Relaxed structures from a DFT study of O2 adsorbed on hydroxylated rutile SnO2(110), with 4.7 terminal OH and 4.7 bridging OH per nm²

They can include metastable forms and reference structures, such as a clean host or a free molecule. Learned potentials proposed many of the starting structures, and made any amorphous part.

A slab (H24O110Sn48, net moment 2 μB), relaxed in r2SCAN+rVV10 with the first 90 atoms held:
182
Lattice="11.7086 0 0 4.0184 10.9974 0 0 0 32" pbc="T T F"
H 0.828 0.143 5.003
H 3.453 1.976 5.006
H 6.062 3.806 5
H 8.692 5.643 5.003
H 11.317 7.475 5.007
H 13.927 9.304 5.001
O 2.922 1.295 5.444
O 5.537 3.125 5.444
O 8.164 4.962 5.444
O 10.786 6.794 5.445
O 13.402 8.622 5.445
O 4.319 10.459 5.444
H 6.565 1.755 5.693
H 9.187 3.588 5.692
H 11.807 5.422 5.694
H 2.718 7.256 5.695
H 5.341 9.089 5.694
H 7.963 10.921 5.693
O 7.095 1.01 6.107
O 9.716 2.843 6.107
O 12.337 4.676 6.109
O 3.249 6.51 6.108
O 5.871 8.343 6.108
O 8.492 10.176 6.108
O 9.669 0.12 7.24
O 12.29 1.953 7.241
O 3.202 3.786 7.242
O 5.824 5.619 7.24
O 8.445 7.452 7.241
O 11.066 9.284 7.242
Sn 2.659 1.777 7.392
Sn 5.279 3.61 7.392
Sn 7.901 5.443 7.391
Sn 10.522 7.275 7.392
Sn 13.143 9.109 7.392
Sn 4.056 10.942 7.392
Sn 8.5 1.793 7.465
Sn 11.122 3.626 7.466
Sn 2.034 5.459 7.466
Sn 4.655 7.292 7.465
Sn 7.277 9.125 7.465
Sn 9.898 10.958 7.466
O 4.719 1.633 7.638
O 7.339 3.466 7.635
O 9.961 5.299 7.638
O 12.582 7.132 7.638
O 3.494 8.965 7.635
O 6.116 10.798 7.637
O 7.262 0.776 8.745
O 9.883 2.609 8.745
O 12.504 4.442 8.746
O 3.417 6.274 8.745
O 6.038 8.107 8.745
O 8.659 9.94 8.746
O 11.658 0.071 9.449
O 2.571 1.904 9.449
O 5.192 3.738 9.449
O 7.813 5.571 9.449
O 10.434 7.403 9.45
O 13.056 9.236 9.45
Sn 1.314 0.911 10.747
O 5.114 1.058 10.712
Sn 3.936 2.744 10.747
O 7.735 2.891 10.712
Sn 6.556 4.577 10.747
O 10.356 4.724 10.713
Sn 9.178 6.41 10.747
O 12.977 6.557 10.713
Sn 11.799 8.243 10.747
O 3.89 8.39 10.713
Sn 14.42 10.076 10.748
O 6.511 10.223 10.714
Sn 7.173 0.904 10.802
Sn 9.794 2.737 10.802
Sn 12.415 4.57 10.802
Sn 3.328 6.403 10.802
Sn 5.949 8.236 10.802
Sn 8.57 10.069 10.803
O 9.226 0.759 10.857
O 11.847 2.592 10.857
O 2.76 4.425 10.857
O 5.381 6.258 10.858
O 8.002 8.091 10.858
O 10.623 9.924 10.857
O 2.657 1.782 12.054
O 5.278 3.615 12.054
O 7.899 5.448 12.054
O 10.52 7.28 12.055
O 13.141 9.114 12.055
O 4.054 10.947 12.054
O 7.123 0.976 12.848
O 9.744 2.809 12.848
O 12.365 4.642 12.848
O 3.277 6.475 12.848
O 5.899 8.308 12.848
O 8.52 10.141 12.848
O 9.642 0.165 14.044
O 12.263 1.998 14.044
O 3.175 3.831 14.044
O 5.796 5.664 14.044
O 8.417 7.497 14.045
O 11.039 9.329 14.044
Sn 11.695 0.02 14.1
Sn 2.607 1.853 14.1
Sn 5.228 3.686 14.1
Sn 7.849 5.519 14.1
Sn 10.47 7.351 14.1
Sn 13.092 9.185 14.1
Sn 5.845 0.013 14.155
O 4.666 1.699 14.19
Sn 8.466 1.846 14.155
O 7.287 3.532 14.19
Sn 11.087 3.679 14.154
O 9.908 5.365 14.191
Sn 13.708 5.512 14.155
O 12.53 7.198 14.191
Sn 4.621 7.345 14.155
O 3.442 9.031 14.19
Sn 7.242 9.178 14.155
O 6.063 10.864 14.19
O 7.21 0.851 15.453
O 9.832 2.684 15.452
O 12.452 4.517 15.452
O 3.365 6.35 15.453
O 5.986 8.182 15.452
O 8.607 10.016 15.453
O 11.607 0.147 16.156
O 2.52 1.979 16.157
O 5.14 3.812 16.157
O 7.761 5.645 16.156
O 10.382 7.478 16.156
O 13.004 9.311 16.156
O 5.064 1.121 17.267
O 7.684 2.953 17.264
O 10.305 4.786 17.265
O 12.926 6.62 17.265
O 3.839 8.452 17.265
O 6.46 10.285 17.264
Sn 1.281 0.961 17.436
Sn 3.902 2.793 17.437
Sn 6.523 4.626 17.437
Sn 9.144 6.459 17.435
Sn 11.766 8.292 17.435
Sn 14.387 10.125 17.435
Sn 7.123 0.977 17.511
Sn 9.744 2.809 17.51
Sn 12.365 4.642 17.509
Sn 3.277 6.476 17.51
Sn 5.899 8.308 17.51
Sn 8.52 10.141 17.51
O 9.2 0.801 17.661
O 11.821 2.634 17.662
O 2.734 4.467 17.661
O 5.354 6.3 17.662
O 7.976 8.133 17.662
O 10.597 9.965 17.663
O 2.686 1.744 18.795
O 5.309 3.576 18.795
O 7.929 5.409 18.794
O 10.55 7.24 18.793
O 13.172 9.076 18.792
O 4.085 10.907 18.794
H 3.216 0.996 19.207
H 5.84 2.83 19.208
H 8.46 4.662 19.207
H 11.082 6.495 19.207
H 13.701 8.33 19.207
H 4.615 10.161 19.207
O 6.869 1.464 19.459
O 9.482 3.29 19.458
O 12.107 5.127 19.458
O 3.014 6.959 19.458
O 5.64 8.791 19.458
O 8.255 10.626 19.457
H 6.351 0.78 19.907
H 8.949 2.611 19.895
H 11.582 4.446 19.901
H 2.482 6.28 19.897
H 5.112 8.11 19.9
H 7.731 9.943 19.899
O 10.824 9.496 21.064
O 11.586 8.636 21.426

A slab (H24O110Sn48, net moment 2 μB), relaxed in r2SCAN+rVV10 with the first 90 atoms held:
182
Lattice="11.7086 0 0 4.0184 10.9974 0 0 0 32" pbc="T T F"
H 0.828 0.143 5.003
H 3.453 1.976 5.006
H 6.062 3.806 5
H 8.692 5.643 5.003
H 11.317 7.475 5.007
H 13.927 9.304 5.001
O 2.922 1.295 5.444
O 5.537 3.125 5.444
O 8.164 4.962 5.444
O 10.786 6.794 5.445
O 13.402 8.622 5.445
O 4.319 10.459 5.444
H 6.565 1.755 5.693
H 9.187 3.588 5.692
H 11.807 5.422 5.694
H 2.718 7.256 5.695
H 5.341 9.089 5.694
H 7.963 10.921 5.693
O 7.095 1.01 6.107
O 9.716 2.843 6.107
O 12.337 4.676 6.109
O 3.249 6.51 6.108
O 5.871 8.343 6.108
O 8.492 10.176 6.108
O 9.669 0.12 7.24
O 12.29 1.953 7.241
O 3.202 3.786 7.242
O 5.824 5.619 7.24
O 8.445 7.452 7.241
O 11.066 9.284 7.242
Sn 2.659 1.777 7.392
Sn 5.279 3.61 7.392
Sn 7.901 5.443 7.391
Sn 10.522 7.275 7.392
Sn 13.143 9.109 7.392
Sn 4.056 10.942 7.392
Sn 8.5 1.793 7.465
Sn 11.122 3.626 7.466
Sn 2.034 5.459 7.466
Sn 4.655 7.292 7.465
Sn 7.277 9.125 7.465
Sn 9.898 10.958 7.466
O 4.719 1.633 7.638
O 7.339 3.466 7.635
O 9.961 5.299 7.638
O 12.582 7.132 7.638
O 3.494 8.965 7.635
O 6.116 10.798 7.637
O 7.262 0.776 8.745
O 9.883 2.609 8.745
O 12.504 4.442 8.746
O 3.417 6.274 8.745
O 6.038 8.107 8.745
O 8.659 9.94 8.746
O 11.658 0.071 9.449
O 2.571 1.904 9.449
O 5.192 3.738 9.449
O 7.813 5.571 9.449
O 10.434 7.403 9.45
O 13.056 9.236 9.45
Sn 1.314 0.911 10.747
O 5.114 1.058 10.712
Sn 3.936 2.744 10.747
O 7.735 2.891 10.712
Sn 6.556 4.577 10.747
O 10.356 4.724 10.713
Sn 9.178 6.41 10.747
O 12.977 6.557 10.713
Sn 11.799 8.243 10.747
O 3.89 8.39 10.713
Sn 14.42 10.076 10.748
O 6.511 10.223 10.714
Sn 7.173 0.904 10.802
Sn 9.794 2.737 10.802
Sn 12.415 4.57 10.802
Sn 3.328 6.403 10.802
Sn 5.949 8.236 10.802
Sn 8.57 10.069 10.803
O 9.226 0.759 10.857
O 11.847 2.592 10.857
O 2.76 4.425 10.857
O 5.381 6.258 10.858
O 8.002 8.091 10.858
O 10.623 9.924 10.857
O 2.657 1.782 12.054
O 5.278 3.615 12.054
O 7.899 5.448 12.054
O 10.52 7.28 12.055
O 13.141 9.114 12.055
O 4.054 10.947 12.054
O 7.123 0.976 12.848
O 9.744 2.809 12.848
O 12.365 4.642 12.848
O 3.278 6.475 12.848
O 5.899 8.308 12.848
O 8.52 10.141 12.849
O 9.642 0.165 14.044
O 12.263 1.998 14.044
O 3.176 3.831 14.044
O 5.797 5.664 14.044
O 8.418 7.496 14.045
O 11.039 9.329 14.045
Sn 11.695 0.02 14.1
Sn 2.607 1.853 14.099
Sn 5.229 3.686 14.1
Sn 7.849 5.519 14.1
Sn 10.47 7.351 14.1
Sn 13.092 9.184 14.1
Sn 5.845 0.013 14.155
O 4.667 1.699 14.19
Sn 8.466 1.846 14.155
O 7.287 3.532 14.19
Sn 11.087 3.679 14.155
O 9.908 5.364 14.191
Sn 13.708 5.512 14.154
O 12.53 7.197 14.191
Sn 4.621 7.345 14.155
O 3.442 9.03 14.19
Sn 7.242 9.178 14.155
O 6.064 10.864 14.19
O 7.211 0.851 15.453
O 9.832 2.683 15.453
O 12.453 4.516 15.452
O 3.365 6.35 15.452
O 5.986 8.182 15.453
O 8.608 10.015 15.453
O 11.607 0.146 16.155
O 2.521 1.979 16.155
O 5.141 3.812 16.157
O 7.761 5.645 16.157
O 10.382 7.478 16.157
O 13.004 9.311 16.156
O 5.063 1.12 17.265
O 7.685 2.953 17.267
O 10.305 4.786 17.265
O 12.927 6.619 17.265
O 3.839 8.452 17.265
O 6.46 10.285 17.264
Sn 1.282 0.961 17.434
Sn 3.903 2.794 17.437
Sn 6.524 4.626 17.437
Sn 9.145 6.459 17.437
Sn 11.766 8.291 17.435
Sn 14.387 10.125 17.435
Sn 7.123 0.977 17.511
Sn 9.745 2.809 17.511
Sn 12.365 4.642 17.509
Sn 3.278 6.475 17.509
Sn 5.899 8.308 17.51
Sn 8.521 10.141 17.51
O 9.2 0.8 17.665
O 11.822 2.634 17.659
O 2.734 4.467 17.661
O 5.355 6.3 17.663
O 7.976 8.132 17.663
O 10.598 9.966 17.663
O 2.687 1.742 18.793
O 5.308 3.576 18.795
O 7.929 5.409 18.795
O 10.551 7.241 18.794
O 13.172 9.071 18.792
O 4.086 10.909 18.791
H 3.218 0.996 19.206
H 5.839 2.828 19.207
H 8.459 4.664 19.21
H 11.082 6.494 19.206
H 13.704 8.326 19.206
H 4.615 10.163 19.207
O 6.858 1.463 19.458
O 9.494 3.295 19.459
O 12.104 5.123 19.458
O 3.016 6.96 19.458
O 5.636 8.795 19.458
O 8.258 10.622 19.458
H 6.332 0.781 19.9
H 8.981 2.609 19.908
H 11.571 4.444 19.895
H 2.489 6.279 19.9
H 5.106 8.116 19.9
H 7.727 9.942 19.897
O 9.446 0.29 21.085
O 14.224 10.415 21.422

A slab (H24O110Sn48, net moment 2 μB), relaxed in r2SCAN+rVV10 with the first 90 atoms held:
182
Lattice="11.7086 0 0 4.0184 10.9974 0 0 0 32" pbc="T T F"
H 0.828 0.143 5.003
H 3.453 1.976 5.006
H 6.062 3.806 5
H 8.692 5.643 5.003
H 11.317 7.475 5.007
H 13.927 9.304 5.001
O 2.922 1.295 5.444
O 5.537 3.125 5.444
O 8.164 4.962 5.444
O 10.786 6.794 5.445
O 13.402 8.622 5.445
O 4.319 10.459 5.444
H 6.565 1.755 5.693
H 9.187 3.588 5.692
H 11.807 5.422 5.694
H 2.718 7.256 5.695
H 5.341 9.089 5.694
H 7.963 10.921 5.693
O 7.095 1.01 6.107
O 9.716 2.843 6.107
O 12.337 4.676 6.109
O 3.249 6.51 6.108
O 5.871 8.343 6.108
O 8.492 10.176 6.108
O 9.669 0.12 7.24
O 12.29 1.953 7.241
O 3.202 3.786 7.242
O 5.824 5.619 7.24
O 8.445 7.452 7.241
O 11.066 9.284 7.242
Sn 2.659 1.777 7.392
Sn 5.279 3.61 7.392
Sn 7.901 5.443 7.391
Sn 10.522 7.275 7.392
Sn 13.143 9.109 7.392
Sn 4.056 10.942 7.392
Sn 8.5 1.793 7.465
Sn 11.122 3.626 7.466
Sn 2.034 5.459 7.466
Sn 4.655 7.292 7.465
Sn 7.277 9.125 7.465
Sn 9.898 10.958 7.466
O 4.719 1.633 7.638
O 7.339 3.466 7.635
O 9.961 5.299 7.638
O 12.582 7.132 7.638
O 3.494 8.965 7.635
O 6.116 10.798 7.637
O 7.262 0.776 8.745
O 9.883 2.609 8.745
O 12.504 4.442 8.746
O 3.417 6.274 8.745
O 6.038 8.107 8.745
O 8.659 9.94 8.746
O 11.658 0.071 9.449
O 2.571 1.904 9.449
O 5.192 3.738 9.449
O 7.813 5.571 9.449
O 10.434 7.403 9.45
O 13.056 9.236 9.45
Sn 1.314 0.911 10.747
O 5.114 1.058 10.712
Sn 3.936 2.744 10.747
O 7.735 2.891 10.712
Sn 6.556 4.577 10.747
O 10.356 4.724 10.713
Sn 9.178 6.41 10.747
O 12.977 6.557 10.713
Sn 11.799 8.243 10.747
O 3.89 8.39 10.713
Sn 14.42 10.076 10.748
O 6.511 10.223 10.714
Sn 7.173 0.904 10.802
Sn 9.794 2.737 10.802
Sn 12.415 4.57 10.802
Sn 3.328 6.403 10.802
Sn 5.949 8.236 10.802
Sn 8.57 10.069 10.803
O 9.226 0.759 10.857
O 11.847 2.592 10.857
O 2.76 4.425 10.857
O 5.381 6.258 10.858
O 8.002 8.091 10.858
O 10.623 9.924 10.857
O 2.657 1.782 12.054
O 5.278 3.615 12.054
O 7.899 5.448 12.054
O 10.52 7.28 12.055
O 13.141 9.114 12.055
O 4.054 10.947 12.054
O 7.123 0.976 12.848
O 9.744 2.809 12.848
O 12.365 4.642 12.848
O 3.278 6.475 12.848
O 5.899 8.308 12.848
O 8.521 10.141 12.849
O 9.642 0.165 14.044
O 12.263 1.997 14.044
O 3.176 3.83 14.044
O 5.797 5.663 14.044
O 8.418 7.496 14.044
O 11.039 9.329 14.045
Sn 11.695 0.019 14.1
Sn 2.607 1.853 14.1
Sn 5.229 3.685 14.1
Sn 7.85 5.518 14.1
Sn 10.471 7.351 14.099
Sn 13.092 9.184 14.1
Sn 5.845 0.013 14.156
O 4.667 1.699 14.19
Sn 8.466 1.845 14.154
O 7.288 3.531 14.19
Sn 11.087 3.679 14.154
O 9.909 5.364 14.189
Sn 13.709 5.512 14.154
O 12.53 7.197 14.191
Sn 4.621 7.345 14.154
O 3.443 9.03 14.19
Sn 7.242 9.177 14.154
O 6.064 10.863 14.19
O 7.212 0.851 15.454
O 9.832 2.682 15.452
O 12.454 4.515 15.451
O 3.366 6.349 15.452
O 5.986 8.183 15.452
O 8.607 10.015 15.452
O 11.606 0.145 16.157
O 2.52 1.978 16.156
O 5.142 3.811 16.157
O 7.761 5.644 16.156
O 10.382 7.478 16.155
O 13.004 9.313 16.155
O 5.064 1.12 17.265
O 7.685 2.952 17.27
O 10.306 4.787 17.257
O 12.927 6.618 17.262
O 3.839 8.452 17.265
O 6.46 10.284 17.267
Sn 1.282 0.96 17.436
Sn 3.903 2.793 17.436
Sn 6.524 4.626 17.437
Sn 9.145 6.459 17.435
Sn 11.766 8.29 17.432
Sn 14.387 10.124 17.437
Sn 7.124 0.975 17.513
Sn 9.745 2.811 17.509
Sn 12.366 4.642 17.508
Sn 3.278 6.474 17.509
Sn 5.899 8.307 17.509
Sn 8.521 10.14 17.509
O 9.202 0.802 17.672
O 11.822 2.633 17.66
O 2.734 4.466 17.661
O 5.355 6.299 17.661
O 7.976 8.133 17.66
O 10.598 9.964 17.66
O 2.687 1.742 18.794
O 5.309 3.575 18.795
O 7.929 5.41 18.793
O 10.551 7.241 18.792
O 13.171 9.068 18.788
O 4.085 10.907 18.797
H 3.217 0.997 19.207
H 5.838 2.829 19.209
H 8.464 4.665 19.205
H 11.082 6.495 19.204
H 13.702 8.323 19.205
H 4.616 10.16 19.208
O 6.858 1.449 19.462
O 9.498 3.322 19.452
O 12.102 5.124 19.455
O 3.017 6.957 19.457
O 5.638 8.79 19.458
O 8.263 10.623 19.458
H 6.318 0.77 19.892
H 9.008 2.636 19.926
H 11.562 4.447 19.889
H 2.491 6.276 19.899
H 5.108 8.109 19.898
H 7.737 9.942 19.901
O 13.488 10.77 21.229
O 9.708 0.939 21.417

A slab (H24O110Sn48), relaxed in r2SCAN+rVV10 with the first 90 atoms held:
182
Lattice="11.7086 0 0 4.0184 10.9974 0 0 0 32" pbc="T T F"
H 0.828 0.143 5.003
H 3.453 1.976 5.006
H 6.062 3.806 5
H 8.692 5.643 5.003
H 11.317 7.475 5.007
H 13.927 9.304 5.001
O 2.922 1.295 5.444
O 5.537 3.125 5.444
O 8.164 4.962 5.444
O 10.786 6.794 5.445
O 13.402 8.622 5.445
O 4.319 10.459 5.444
H 6.565 1.755 5.693
H 9.187 3.588 5.692
H 11.807 5.422 5.694
H 2.718 7.256 5.695
H 5.341 9.089 5.694
H 7.963 10.921 5.693
O 7.095 1.01 6.107
O 9.716 2.843 6.107
O 12.337 4.676 6.109
O 3.249 6.51 6.108
O 5.871 8.343 6.108
O 8.492 10.176 6.108
O 9.669 0.12 7.24
O 12.29 1.953 7.241
O 3.202 3.786 7.242
O 5.824 5.619 7.24
O 8.445 7.452 7.241
O 11.066 9.284 7.242
Sn 2.659 1.777 7.392
Sn 5.279 3.61 7.392
Sn 7.901 5.443 7.391
Sn 10.522 7.275 7.392
Sn 13.143 9.109 7.392
Sn 4.056 10.942 7.392
Sn 8.5 1.793 7.465
Sn 11.122 3.626 7.466
Sn 2.034 5.459 7.466
Sn 4.655 7.292 7.465
Sn 7.277 9.125 7.465
Sn 9.898 10.958 7.466
O 4.719 1.633 7.638
O 7.339 3.466 7.635
O 9.961 5.299 7.638
O 12.582 7.132 7.638
O 3.494 8.965 7.635
O 6.116 10.798 7.637
O 7.262 0.776 8.745
O 9.883 2.609 8.745
O 12.504 4.442 8.746
O 3.417 6.274 8.745
O 6.038 8.107 8.745
O 8.659 9.94 8.746
O 11.658 0.071 9.449
O 2.571 1.904 9.449
O 5.192 3.738 9.449
O 7.813 5.571 9.449
O 10.434 7.403 9.45
O 13.056 9.236 9.45
Sn 1.314 0.911 10.747
O 5.114 1.058 10.712
Sn 3.936 2.744 10.747
O 7.735 2.891 10.712
Sn 6.556 4.577 10.747
O 10.356 4.724 10.713
Sn 9.178 6.41 10.747
O 12.977 6.557 10.713
Sn 11.799 8.243 10.747
O 3.89 8.39 10.713
Sn 14.42 10.076 10.748
O 6.511 10.223 10.714
Sn 7.173 0.904 10.802
Sn 9.794 2.737 10.802
Sn 12.415 4.57 10.802
Sn 3.328 6.403 10.802
Sn 5.949 8.236 10.802
Sn 8.57 10.069 10.803
O 9.226 0.759 10.857
O 11.847 2.592 10.857
O 2.76 4.425 10.857
O 5.381 6.258 10.858
O 8.002 8.091 10.858
O 10.623 9.924 10.857
O 2.657 1.782 12.054
O 5.278 3.615 12.054
O 7.899 5.448 12.054
O 10.52 7.28 12.055
O 13.141 9.114 12.055
O 4.054 10.947 12.054
O 7.123 0.974 12.847
O 9.746 2.808 12.847
O 12.365 4.641 12.848
O 3.279 6.476 12.849
O 5.9 8.306 12.848
O 8.522 10.139 12.848
O 9.641 0.162 14.049
O 12.264 2.001 14.048
O 3.175 3.831 14.041
O 5.794 5.662 14.047
O 11.041 9.328 14.047
Sn 11.695 0.02 14.099
Sn 2.609 1.853 14.101
Sn 5.228 3.684 14.101
Sn 7.849 5.518 14.096
Sn 13.71 5.511 14.149
Sn 10.473 7.351 14.101
O 8.42 7.496 14.051
Sn 13.093 9.182 14.104
Sn 5.846 0.012 14.155
O 4.667 1.698 14.187
Sn 8.465 1.844 14.151
O 7.286 3.53 14.188
Sn 11.088 3.681 14.156
O 9.909 5.365 14.185
O 12.532 7.196 14.194
Sn 4.62 7.345 14.158
O 3.442 9.03 14.189
Sn 7.242 9.178 14.155
O 6.064 10.865 14.187
O 9.83 2.682 15.445
O 5.984 8.186 15.449
O 8.611 10.014 15.449
O 7.212 0.85 15.452
O 12.453 4.534 15.458
O 3.35 6.354 15.458
O 7.766 5.634 16.147
O 11.608 0.143 16.152
O 2.522 1.989 16.157
O 5.133 3.809 16.158
O 10.405 7.465 16.16
O 13.01 9.289 16.168
O 10.302 4.784 17.245
O 6.465 10.287 17.241
O 5.065 1.12 17.264
O 7.688 2.95 17.265
O 3.837 8.451 17.266
Sn 1.286 0.957 17.43
Sn 3.904 2.791 17.448
Sn 6.527 4.62 17.43
Sn 9.14 6.457 17.421
O 12.934 6.613 17.391
Sn 14.393 10.126 17.437
Sn 7.124 0.973 17.512
Sn 9.744 2.805 17.497
Sn 12.361 4.629 17.515
Sn 3.295 6.462 17.515
Sn 5.902 8.311 17.508
Sn 11.764 8.293 17.456
Sn 8.519 10.141 17.508
O 11.82 2.625 17.639
O 5.374 6.296 17.625
O 7.979 8.132 17.64
O 9.203 0.801 17.651
O 2.728 4.468 17.687
O 10.595 9.963 17.658
O 2.686 1.737 18.793
O 5.314 3.577 18.792
O 7.931 5.41 18.786
O 10.521 7.252 18.8
O 13.143 9.126 18.809
O 4.092 10.907 18.789
H 3.215 0.99 19.21
H 5.842 2.836 19.214
H 8.459 4.673 19.208
H 11.015 6.502 19.227
H 4.634 10.163 19.199
H 13.64 8.442 19.32
O 9.519 3.298 19.45
O 5.667 8.818 19.447
O 6.873 1.461 19.456
O 11.957 4.989 19.475
O 3.288 7.121 19.471
O 8.251 10.62 19.452
H 11.336 4.318 19.806
H 6.359 0.78 19.913
H 9.025 2.613 19.922
H 5.089 8.161 19.87
H 7.718 9.942 19.893
H 12.884 5.831 20.547
O 3.021 6.138 20.498
O 13.472 6.455 21.051

A slab (H24O110Sn48, net moment 2 μB), relaxed in r2SCAN+rVV10 with the first 90 atoms held:
182
Lattice="11.7086 0 0 4.0184 10.9974 0 0 0 32" pbc="T T F"
H 0.828 0.143 5.003
H 3.453 1.976 5.006
H 6.062 3.806 5
H 8.692 5.643 5.003
H 11.317 7.475 5.007
H 13.927 9.304 5.001
O 2.922 1.295 5.444
O 5.537 3.125 5.444
O 8.164 4.962 5.444
O 10.786 6.794 5.445
O 13.402 8.622 5.445
O 4.319 10.459 5.444
H 6.565 1.755 5.693
H 9.187 3.588 5.692
H 11.807 5.422 5.694
H 2.718 7.256 5.695
H 5.341 9.089 5.694
H 7.963 10.921 5.693
O 7.095 1.01 6.107
O 9.716 2.843 6.107
O 12.337 4.676 6.109
O 3.249 6.51 6.108
O 5.871 8.343 6.108
O 8.492 10.176 6.108
O 9.669 0.12 7.24
O 12.29 1.953 7.241
O 3.202 3.786 7.242
O 5.824 5.619 7.24
O 8.445 7.452 7.241
O 11.066 9.284 7.242
Sn 2.659 1.777 7.392
Sn 5.279 3.61 7.392
Sn 7.901 5.443 7.391
Sn 10.522 7.275 7.392
Sn 13.143 9.109 7.392
Sn 4.056 10.942 7.392
Sn 8.5 1.793 7.465
Sn 11.122 3.626 7.466
Sn 2.034 5.459 7.466
Sn 4.655 7.292 7.465
Sn 7.277 9.125 7.465
Sn 9.898 10.958 7.466
O 4.719 1.633 7.638
O 7.339 3.466 7.635
O 9.961 5.299 7.638
O 12.582 7.132 7.638
O 3.494 8.965 7.635
O 6.116 10.798 7.637
O 7.262 0.776 8.745
O 9.883 2.609 8.745
O 12.504 4.442 8.746
O 3.417 6.274 8.745
O 6.038 8.107 8.745
O 8.659 9.94 8.746
O 11.658 0.071 9.449
O 2.571 1.904 9.449
O 5.192 3.738 9.449
O 7.813 5.571 9.449
O 10.434 7.403 9.45
O 13.056 9.236 9.45
Sn 1.314 0.911 10.747
O 5.114 1.058 10.712
Sn 3.936 2.744 10.747
O 7.735 2.891 10.712
Sn 6.556 4.577 10.747
O 10.356 4.724 10.713
Sn 9.178 6.41 10.747
O 12.977 6.557 10.713
Sn 11.799 8.243 10.747
O 3.89 8.39 10.713
Sn 14.42 10.076 10.748
O 6.511 10.223 10.714
Sn 7.173 0.904 10.802
Sn 9.794 2.737 10.802
Sn 12.415 4.57 10.802
Sn 3.328 6.403 10.802
Sn 5.949 8.236 10.802
Sn 8.57 10.069 10.803
O 9.226 0.759 10.857
O 11.847 2.592 10.857
O 2.76 4.425 10.857
O 5.381 6.258 10.858
O 8.002 8.091 10.858
O 10.623 9.924 10.857
O 2.657 1.782 12.054
O 5.278 3.615 12.054
O 7.899 5.448 12.054
O 10.52 7.28 12.055
O 13.141 9.114 12.055
O 4.054 10.947 12.054
O 7.123 0.976 12.848
O 9.744 2.809 12.848
O 12.365 4.642 12.848
O 3.278 6.475 12.848
O 5.899 8.308 12.848
O 8.52 10.141 12.848
O 9.642 0.165 14.044
O 12.263 1.998 14.044
O 3.175 3.831 14.044
O 5.796 5.664 14.044
O 8.418 7.497 14.044
O 11.039 9.33 14.044
Sn 11.695 0.02 14.1
Sn 2.607 1.853 14.1
Sn 5.228 3.686 14.099
Sn 7.85 5.519 14.099
Sn 10.471 7.351 14.1
Sn 13.092 9.184 14.101
Sn 5.845 0.013 14.155
O 4.666 1.699 14.19
Sn 8.466 1.846 14.155
O 7.287 3.532 14.19
Sn 11.087 3.679 14.155
O 9.909 5.365 14.19
Sn 13.708 5.512 14.155
O 12.53 7.198 14.19
Sn 4.621 7.345 14.155
O 3.442 9.03 14.19
Sn 7.242 9.178 14.155
O 6.063 10.863 14.19
O 7.211 0.851 15.452
O 9.832 2.684 15.452
O 12.453 4.516 15.452
O 3.365 6.35 15.453
O 5.986 8.182 15.453
O 8.608 10.015 15.452
O 11.607 0.146 16.157
O 2.519 1.979 16.156
O 5.14 3.812 16.155
O 7.762 5.645 16.155
O 10.384 7.478 16.156
O 13.005 9.31 16.157
O 5.063 1.12 17.265
O 7.684 2.953 17.264
O 10.306 4.786 17.265
O 12.926 6.619 17.264
O 3.84 8.452 17.267
O 6.46 10.285 17.265
Sn 1.281 0.96 17.436
Sn 3.902 2.793 17.435
Sn 6.524 4.626 17.434
Sn 9.146 6.459 17.434
Sn 11.766 8.292 17.437
Sn 14.387 10.125 17.437
Sn 7.123 0.977 17.509
Sn 9.744 2.81 17.51
Sn 12.366 4.642 17.509
Sn 3.278 6.475 17.51
Sn 5.9 8.308 17.51
Sn 8.521 10.141 17.509
O 9.2 0.801 17.662
O 11.821 2.634 17.662
O 2.734 4.467 17.662
O 5.355 6.299 17.663
O 7.977 8.132 17.66
O 10.598 9.966 17.662
O 2.688 1.743 18.794
O 5.308 3.574 18.791
O 7.93 5.41 18.791
O 10.55 7.241 18.794
O 13.172 9.074 18.795
O 4.085 10.907 18.795
H 3.218 0.996 19.206
H 5.84 2.828 19.205
H 8.459 4.664 19.206
H 11.081 6.495 19.206
H 13.703 8.327 19.207
H 4.615 10.162 19.209
O 6.863 1.464 19.457
O 9.48 3.295 19.458
O 12.106 5.124 19.458
O 3.013 6.96 19.457
O 5.647 8.793 19.459
O 8.259 10.623 19.457
H 6.337 0.783 19.901
H 8.948 2.617 19.898
H 11.577 4.444 19.898
H 2.487 6.278 19.899
H 5.131 8.107 19.907
H 7.728 9.943 19.896
O 5.6 5.788 21.057
O 6.364 4.925 21.411
